Relaxed crystal structures

Ga7BN8 (Cm), relaxed in r2SCAN+rVV10:
{"group": "Cm", "cell": {"a": 10.109, "b": 6.202, "c": 7.362, "beta": 133.1}, "sites": [["Ga", "2a", 0, 0, 0], ["Ga", "2a", 0.0972, 0, 0.6759], ["Ga", "2a", 0.5184, 0, 0.0023], ["Ga", "4b", 0.266, 0.2504, 0.5136], ["Ga", "4b", 0.3448, 0.2446, 0.1738], ["B", "2a", 0.5934, 0, 0.6741], ["N", "2a", 0.3288, 0, 0.0037], ["N", "2a", 0.4301, 0, 0.6709], ["N", "2a", 0.792, 0, 0.9683], ["N", "2a", 0.9102, 0, 0.6751], ["N", "4b", 0.0778, 0.2776, 0.5266], ["N", "4b", 0.1549, 0.2451, 0.1754]]}

AgBSe2 (Cc), relaxed in r2SCAN+rVV10:
{"group": "Cc", "cell": {"a": 8.166, "b": 8.163, "c": 5.965, "beta": 131.13}, "sites": [["Ag", "4a", 0, 0.0974, 0], ["B", "4a", 0.0152, 0.377, 0.5005], ["Se", "4a", 0.0867, 0.4048, 0.2278], ["Se", "4a", 0.19, 0.1751, 0.7772]]}
